Relaxed structures: Pnma Co2Si(101) on F-43m CdS(110)

4 cells of Co2Si(101) on 5 of CdS(110), with [010] along [1-1-2]; the film is strained by +2.7% and −4.6% in the plane and +1.0% along its normal. The learned potential PET-MAD placed the film on the substrate, for up to three pairs of terminations. DFT then relaxed up to 6 Å on each side of the interface, with the rest of the substrate held and the rest of the film rigid, and the same atoms of each slab alone.

The interface (55 Cd, 96 Co, 55 S and 48 Si atoms), relaxed in r2SCAN+rVV10:
254
Lattice="4.1451 5.862 0 -12.4352 11.7241 0 0 0 48" pbc="T T F"
S -6.21 7.452 7.021
S -2.065 7.452 7.021
S 2.08 7.452 7.021
S -10.355 13.314 7.021
S -6.21 13.314 7.021
Cd 0.007 0.443 7.67
Cd -4.138 6.305 7.67
Cd 0.007 6.305 7.67
Cd -8.283 12.167 7.67
Cd -4.138 12.167 7.67
Cd -2.068 2.965 9.118
Cd 2.078 2.965 9.118
Cd -6.213 8.827 9.118
Cd -2.068 8.827 9.118
Cd -6.213 14.689 9.118
S -4.14 4.418 9.287
S 0.005 4.418 9.287
S -8.285 10.28 9.287
S -4.14 10.28 9.287
S -8.285 16.142 9.287
S -6.214 7.373 11.259
S -2.069 7.373 11.259
S 2.076 7.373 11.259
S -10.359 13.235 11.259
S -6.214 13.235 11.259
Cd 0.003 0.048 11.353
Cd -4.142 5.91 11.353
Cd 0.003 5.91 11.353
Cd -8.287 11.772 11.353
Cd -4.142 11.772 11.353
Cd -2.072 2.931 13.363
Cd 2.072 2.931 13.363
S -4.145 4.396 13.363
S 0 4.396 13.363
Cd -6.218 8.793 13.363
Cd -2.073 8.793 13.363
S -8.29 10.258 13.363
S -4.145 10.258 13.363
Cd -6.218 14.655 13.363
S -8.29 16.121 13.363
Cd 0 0 15.436
Cd -4.145 5.862 15.436
Cd 0 5.862 15.436
S -6.218 7.327 15.436
S -2.073 7.327 15.436
S 2.072 7.327 15.436
Cd -8.29 11.724 15.436
Cd -4.145 11.724 15.436
S -10.363 13.19 15.436
S -6.218 13.19 15.436
Cd -2.072 2.931 17.508
Cd 2.072 2.931 17.508
S -4.145 4.396 17.508
S 0 4.396 17.508
Cd -6.218 8.793 17.508
Cd -2.073 8.793 17.508
S -8.29 10.258 17.508
S -4.145 10.258 17.508
Cd -6.218 14.655 17.508
S -8.29 16.121 17.508
Cd 0 0 19.581
Cd -4.145 5.862 19.581
Cd 0 5.862 19.581
S -6.218 7.327 19.581
S -2.073 7.327 19.581
S 2.072 7.327 19.581
Cd -8.29 11.724 19.581
Cd -4.145 11.724 19.581
S -10.363 13.19 19.581
S -6.218 13.19 19.581
Cd -2.072 2.931 21.653
Cd 2.072 2.931 21.653
S -4.145 4.396 21.653
S 0 4.396 21.653
Cd -6.218 8.793 21.653
Cd -2.073 8.793 21.653
S -8.29 10.258 21.653
S -4.145 10.258 21.653
Cd -6.218 14.655 21.653
S -8.29 16.121 21.653
Cd -4.057 6.027 23.559
Cd 0.089 5.926 23.677
S -6.219 7.29 23.673
S 2.143 7.375 23.731
Cd -8.303 11.752 23.679
Cd -4.195 11.755 23.698
S -10.367 13.174 23.743
S -6.258 13.205 23.748
Cd -8.281 17.555 23.728
S -1.971 7.434 23.812
S -8.239 9.972 25.495
S -4.028 4.592 25.611
Cd -1.982 3.126 25.697
S 0.213 4.361 25.661
Cd -2.009 9.102 25.733
Cd -6.071 8.617 25.822
S -4.224 10.32 25.784
S -8.306 16.099 25.788
Cd -10.229 14.465 25.937
Cd -6.276 14.612 25.889
Cd 3.785 5.975 27.742
Cd 0.339 5.54 27.821
Cd -3.971 5.798 27.784
S -6.244 7.114 27.849
S 1.935 7.729 27.817
Cd -8.126 10.786 27.762
S -10.44 12.951 28
S -6.539 13.178 28.027
Cd -4.079 11.333 28.135
S -1.938 8.744 28.353
Co -2.481 7 29.697
Co -9.86 11.474 29.692
Si -2.419 4.76 29.782
Co -0.489 9.876 29.751
Co -7.564 14.367 29.768
Co -5.354 6.665 29.872
Si -0.296 7.672 29.908
Si -9.652 9.275 29.87
Co -3.165 9.498 29.9
Co -10.532 13.93 29.917
Co -2.339 2.56 30.007
Si -7.656 12.173 29.979
Co -5.451 12.902 30.054
Co -8.361 16.771 30.062
Co -0.323 5.515 30.209
Co -7.604 10 30.209
Si -0.016 3.244 30.349
Si 2.099 6.052 30.388
Si -7.29 7.686 30.417
Si -5.133 10.528 30.451
Si -4.078 7.902 31.186
Si -2.015 10.863 31.208
Si -11.323 12.308 31.285
Si -9.26 15.195 31.251
Co -3.73 5.602 31.504
Co -1.628 8.497 31.595
Co -8.914 12.935 31.617
Co -6.775 15.877 31.628
Co -0.905 1.71 31.829
Co -1.508 4.111 31.903
Co 1.148 4.649 31.904
Co 0.627 7.075 31.944
Co -6.113 9.07 31.867
Co -6.62 11.506 31.943
Co -4.021 12.045 31.888
Co -8.749 8.558 31.96
Si 0.503 9.27 32.028
Si -1.565 6.322 32.086
Si -8.797 10.754 32.13
Si -6.743 13.692 32.055
Co -5.71 6.779 32.449
Co -3.657 9.708 32.404
Co 1.522 2.376 32.485
Co 3.592 5.285 32.497
Co -3.253 7.358 33.265
Co -1.164 10.29 33.273
Co -10.497 11.757 33.333
Co -8.415 14.676 33.316
Si -0.18 3.365 33.62
Si 1.915 6.3 33.638
Si -7.404 7.768 33.628
Si -5.316 10.701 33.632
Co -2.324 2.624 33.788
Co -2.865 5.012 33.787
Co -0.245 5.547 33.798
Co -0.791 7.938 33.816
Co -7.469 9.954 33.812
Co -8.035 12.335 33.827
Co -5.423 12.889 33.804
Co -5.968 15.267 33.837
Co -0.1 1.218 34.145
Co -5.267 8.546 34.141
Co -3.192 11.471 34.139
Co 1.976 4.145 34.16
Si -4.805 6.216 34.482
Si -2.74 9.151 34.465
Si -9.982 13.548 34.502
Si -7.91 16.47 34.505
Si -1.839 6.492 35.211
Si 0.234 9.423 35.211
Si -9.093 10.889 35.211
Si -7.02 13.82 35.211
Co -1.368 4.159 35.553
Co 0.705 7.09 35.553
Co -8.622 8.556 35.553
Co -6.549 11.487 35.553
Co 0.855 2.744 35.896
Co 2.927 5.675 35.896
Co -6.399 7.14 35.896
Co -3.779 7.691 35.882
Co -4.327 10.071 35.896
Co -1.707 10.622 35.882
Co -11.033 12.087 35.882
Co -8.96 15.018 35.882
Si -1.303 1.998 36.047
Si 0.769 4.929 36.047
Si -6.485 9.325 36.047
Si -4.412 12.256 36.047
Co -3.382 5.341 36.422
Co -1.309 8.272 36.422
Co -8.563 12.669 36.422
Co -6.49 15.6 36.422
Co -2.998 3.02 37.247
Co -0.926 5.951 37.247
Co -8.18 10.348 37.247
Co -6.107 13.279 37.247
Si -5.077 6.353 37.626
Si -3.004 9.284 37.626
Si -10.258 13.681 37.626
Si -8.186 16.612 37.626
Co -0.512 3.594 37.743
Co 1.561 6.525 37.743
Co -7.766 7.99 37.743
Co -5.693 10.921 37.743
Co 0.033 1.21 37.776
Co 2.105 4.141 37.776
Co -5.148 8.538 37.776
Co -3.076 11.469 37.776
Co -2.95 7.115 38.126
Co -0.878 10.046 38.126
Co -10.204 11.512 38.126
Co -8.132 14.443 38.126
Si -2.468 4.811 38.487
Si -0.395 7.742 38.487
Si -9.722 9.207 38.487
Si -7.649 12.139 38.487
Si -1.631 2.187 39.074
Si 0.442 5.117 39.074
Si -6.812 9.514 39.074
Si -4.74 12.445 39.074
Co 0.923 2.773 39.554
Co 2.995 5.704 39.554
Co -6.331 7.169 39.554
Co -4.258 10.1 39.554
Co -3.512 3.365 39.844
Co -4.125 5.73 39.809
Co -1.439 6.296 39.844
Co -2.052 8.661 39.809
Co -8.693 10.692 39.844
Co -9.306 13.058 39.809
Co -6.62 13.623 39.844
Co -7.234 15.989 39.809
Si -4.199 7.928 40.018
Si -2.127 10.859 40.018
Si -11.453 12.324 40.018
Si -9.381 15.255 40.018
Co -1.081 3.968 40.256
Co 0.991 6.899 40.256
Co -8.335 8.365 40.256
Co -6.263 11.296 40.256
Co -0.752 1.696 41.02
Co 1.321 4.627 41.02
Co -5.933 9.023 41.02
Co -3.861 11.954 41.02

The strained slab of Pnma Co2Si(101) alone (96 Co and 48 Si atoms), relaxed in r2SCAN+rVV10:
144
Lattice="4.1451 5.862 0 -12.4352 11.7241 0 0 0 25.6" pbc="T T F"
Si -2.405 4.797 7.143
Si -0.34 7.733 7.144
Si -9.661 9.194 7.143
Si -7.592 12.127 7.143
Co -5.157 6.498 7.302
Co -2.458 7.001 7.274
Co -3.083 9.423 7.298
Co -0.385 9.938 7.273
Co -9.712 11.398 7.272
Co -10.34 13.824 7.298
Co -7.638 14.331 7.273
Co -8.266 16.754 7.298
Co -2.331 2.575 7.539
Co -0.252 5.509 7.539
Co -7.508 9.904 7.538
Co -5.436 12.833 7.538
Si 0.148 3.165 7.843
Si 2.222 6.093 7.846
Si -7.109 7.559 7.842
Si -5.028 10.491 7.846
Si -4.084 7.914 8.614
Si -2.016 10.849 8.609
Si -11.339 12.312 8.611
Si -9.267 15.243 8.611
Co -3.654 5.591 8.979
Co -1.582 8.523 8.979
Co -8.836 12.919 8.977
Co -6.763 15.849 8.978
Co -0.884 1.748 9.296
Co -1.42 4.133 9.294
Co 1.188 4.679 9.298
Co 0.651 7.063 9.296
Co -8.675 8.529 9.295
Co -6.064 9.074 9.295
Co -6.601 11.459 9.294
Co -3.994 12.007 9.3
Si -3.586 3.405 9.434
Si -1.514 6.336 9.434
Si -8.768 10.732 9.434
Si -6.695 13.662 9.433
Co 1.559 2.369 9.837
Co 3.632 5.3 9.837
Co -5.696 6.765 9.838
Co -3.621 9.697 9.836
Co -3.209 7.351 10.669
Co -1.138 10.283 10.666
Co -10.464 11.748 10.667
Co -8.391 14.679 10.666
Si -0.122 3.367 11.023
Si 1.95 6.298 11.023
Si -7.377 7.764 11.024
Si -5.304 10.694 11.023
Co -2.281 2.624 11.18
Co -2.825 5.004 11.193
Co -0.209 5.555 11.18
Co -0.751 7.936 11.191
Co -7.463 9.951 11.179
Co -8.006 12.332 11.191
Co -5.391 12.883 11.18
Co -5.934 15.263 11.192
Co -0.056 1.208 11.538
Co 2.017 4.139 11.538
Co -5.238 8.536 11.538
Co -3.165 11.466 11.538
Si -4.768 6.209 11.871
Si -2.694 9.14 11.871
Si -9.948 13.536 11.871
Si -7.876 16.467 11.871
Si -1.802 6.487 12.594
Si 0.271 9.418 12.594
Si -9.056 10.883 12.594
Si -6.983 13.814 12.594
Co -1.331 4.153 12.936
Co 0.742 7.084 12.936
Co -8.585 8.55 12.936
Co -6.512 11.481 12.936
Co 0.892 2.738 13.279
Co 2.964 5.669 13.279
Co -6.362 7.134 13.279
Co -3.742 7.685 13.265
Co -4.29 10.065 13.279
Co -1.67 10.616 13.265
Co -10.996 12.082 13.265
Co -8.923 15.013 13.265
Si -1.266 1.992 13.43
Si 0.806 4.923 13.43
Si -6.448 9.319 13.43
Si -4.375 12.25 13.43
Co -3.345 5.335 13.805
Co -1.272 8.267 13.805
Co -8.526 12.663 13.805
Co -6.453 15.594 13.805
Co -2.961 3.015 14.63
Co -0.889 5.946 14.63
Co -8.143 10.342 14.63
Co -6.07 13.273 14.63
Si -5.04 6.347 15.009
Si -2.967 9.278 15.009
Si -10.221 13.675 15.009
Si -8.149 16.606 15.009
Co -0.475 3.588 15.126
Co 1.598 6.519 15.126
Co -7.729 7.984 15.126
Co -5.656 10.915 15.126
Co 0.07 1.204 15.16
Co 2.142 4.136 15.16
Co -5.111 8.532 15.16
Co -3.039 11.463 15.16
Co -2.913 7.11 15.509
Co -0.841 10.041 15.509
Co -10.167 11.506 15.509
Co -8.095 14.437 15.509
Si -2.431 4.805 15.87
Si -0.358 7.736 15.87
Si -9.685 9.202 15.87
Si -7.612 12.133 15.87
Si -1.594 2.181 16.457
Si 0.479 5.112 16.457
Si -6.775 9.508 16.457
Si -4.703 12.439 16.457
Co 0.96 2.767 16.937
Co 3.032 5.698 16.937
Co -6.294 7.164 16.937
Co -4.222 10.095 16.937
Co -3.475 3.359 17.227
Co -4.088 5.724 17.193
Co -1.402 6.29 17.227
Co -2.015 8.655 17.193
Co -8.656 10.687 17.227
Co -9.269 13.052 17.193
Co -6.583 13.618 17.227
Co -7.197 15.983 17.193
Si -4.162 7.922 17.401
Si -2.09 10.853 17.401
Si -11.416 12.319 17.401
Si -9.344 15.25 17.401
Co -1.044 3.962 17.639
Co 1.028 6.893 17.639
Co -8.298 8.359 17.639
Co -6.226 11.29 17.639
Co -0.715 1.69 18.403
Co 1.358 4.621 18.403
Co -5.896 9.017 18.403
Co -3.824 11.948 18.403
